Relaxed crystal structures

BaRh6B4 (P6/mmm), relaxed in r2SCAN:
{"group": "P6/mmm", "cell": {"a": 5.711, "c": 5.6}, "sites": [["Ba", "1a", 0, 0, 0], ["Rh", "6i", 0.5, 0, 0.2538], ["B", "2c", "1/3", "2/3", 0], ["B", "2d", "1/3", "2/3", 0.5]]}

CaRh2B2 (Fddd), relaxed in r2SCAN:
{"group": "Fddd", "origin": 2, "cell": {"a": 5.923, "b": 9.225, "c": 10.514}, "sites": [["Ca", "8a", 0.125, 0.125, 0.125], ["Rh", "16g", 0.125, 0.125, 0.4946], ["B", "16f", 0.125, 0.4487, 0.125]]}

Ca2Rh5B4 (Fmmm), relaxed in r2SCAN:
{"group": "Fmmm", "cell": {"a": 5.476, "b": 9.767, "c": 11.206}, "sites": [["Ca", "8i", 0, 0, 0.1425], ["Rh", "4b", 0, 0.5, 0], ["Rh", "8e", 0.25, 0.25, 0], ["Rh", "8f", 0.25, 0.25, 0.25], ["B", "16m", 0, 0.3384, 0.1303]]}

LiRh3B (Pm-3m), relaxed in r2SCAN:
{"group": "Pm-3m", "cell": {"a": 4.042}, "sites": [["Li", "1a", 0, 0, 0], ["Rh", "3c", 0, 0.5, 0.5], ["B", "1b", 0.5, 0.5, 0.5]]}

MgRh3B (Pm-3m), relaxed in r2SCAN:
{"group": "Pm-3m", "cell": {"a": 4.071}, "sites": [["Mg", "1a", 0, 0, 0], ["Rh", "3c", 0, 0.5, 0.5], ["B", "1b", 0.5, 0.5, 0.5]]}

Sc2Rh5PdB2 (P4/mmm), relaxed in r2SCAN:
{"group": "P4/mmm", "cell": {"a": 4.104, "c": 8.221}, "sites": [["Sc", "1a", 0, 0, 0], ["Sc", "1b", 0, 0, 0.5], ["Rh", "1c", 0.5, 0.5, 0], ["Pd", "1d", 0.5, 0.5, 0.5], ["Rh", "4i", 0, 0.5, 0.2501], ["B", "2h", 0.5, 0.5, 0.2473]]}

LuRh2B (P6222), relaxed in r2SCAN:
{"group": "P6_222", "cell": {"a": 5.256, "c": 7.51}, "sites": [["Lu", "3c", 0.5, 0, 0], ["Rh", "6i", 0.1459, 0.2918, 0], ["B", "3d", 0.5, 0, 0.5]]}

NaRh2B2 (Fddd), relaxed in r2SCAN:
{"group": "Fddd", "origin": 2, "cell": {"a": 6.026, "b": 9.091, "c": 10.208}, "sites": [["Na", "8a", 0.125, 0.125, 0.125], ["Rh", "16g", 0.125, 0.125, 0.4922], ["B", "16f", 0.125, 0.4466, 0.125]]}

LiRh2B2 (Fddd), relaxed in r2SCAN:
{"group": "Fddd", "origin": 2, "cell": {"a": 6.14, "b": 8.773, "c": 9.994}, "sites": [["Li", "8a", 0.125, 0.125, 0.125], ["Rh", "16g", 0.125, 0.125, 0.4906], ["B", "16f", 0.125, 0.4389, 0.125]]}

LiRh2B2 (C2/c), relaxed in r2SCAN:
{"group": "C2/c", "cell": {"a": 8.876, "b": 6.119, "c": 6.669, "beta": 130.48}, "sites": [["Li", "4a", 0, 0, 0], ["Rh", "8f", 0.1372, 0.3825, 0.018], ["B", "8f", 0.1733, 0.3587, 0.7371]]}

Sc2Rh5CuB2 (P4/mmm), relaxed in r2SCAN:
{"group": "P4/mmm", "cell": {"a": 4.107, "c": 8.004}, "sites": [["Sc", "1a", 0, 0, 0], ["Sc", "1b", 0, 0, 0.5], ["Rh", "1c", 0.5, 0.5, 0], ["Cu", "1d", 0.5, 0.5, 0.5], ["Rh", "4i", 0, 0.5, 0.2625], ["B", "2h", 0.5, 0.5, 0.2518]]}

LiSc2Rh5B2 (P4/mmm), relaxed in r2SCAN:
{"group": "P4/mmm", "cell": {"a": 4.095, "c": 8.091}, "sites": [["Sc", "1a", 0, 0, 0], ["Sc", "1b", 0, 0, 0.5], ["Rh", "1c", 0.5, 0.5, 0], ["Li", "1d", 0.5, 0.5, 0.5], ["Rh", "4i", 0, 0.5, 0.2582], ["B", "2h", 0.5, 0.5, 0.2511]]}

Sc2Rh5AgB2 (P4/mmm), relaxed in r2SCAN:
{"group": "P4/mmm", "cell": {"a": 4.117, "c": 8.305}, "sites": [["Sc", "1a", 0, 0, 0], ["Sc", "1b", 0, 0, 0.5], ["Rh", "1c", 0.5, 0.5, 0], ["Ag", "1d", 0.5, 0.5, 0.5], ["Rh", "4i", 0, 0.5, 0.2547], ["B", "2h", 0.5, 0.5, 0.2406]]}

Sc2Rh5ZnB2 (P4/mmm), relaxed in r2SCAN:
{"group": "P4/mmm", "cell": {"a": 4.116, "c": 8.131}, "sites": [["Sc", "1a", 0, 0, 0], ["Sc", "1b", 0, 0, 0.5], ["Rh", "1c", 0.5, 0.5, 0], ["Zn", "1d", 0.5, 0.5, 0.5], ["Rh", "4i", 0, 0.5, 0.2586], ["B", "2h", 0.5, 0.5, 0.2487]]}

Sc2Rh5CuB2 (I4/mmm), relaxed in r2SCAN:
{"group": "I4/mmm", "cell": {"a": 5.805, "c": 8.036}, "sites": [["Sc", "4c", 0, 0.5, 0], ["Cu", "2a", 0, 0, 0], ["Rh", "2b", 0, 0, 0.5], ["Rh", "8f", 0.25, 0.25, 0.25], ["B", "4e", 0, 0, 0.2476]]}

Sc2Rh5AuB2 (P4/mmm), relaxed in r2SCAN:
{"group": "P4/mmm", "cell": {"a": 4.124, "c": 8.294}, "sites": [["Sc", "1a", 0, 0, 0], ["Sc", "1b", 0, 0, 0.5], ["Rh", "1c", 0.5, 0.5, 0], ["Au", "1d", 0.5, 0.5, 0.5], ["Rh", "4i", 0, 0.5, 0.2548], ["B", "2h", 0.5, 0.5, 0.2406]]}
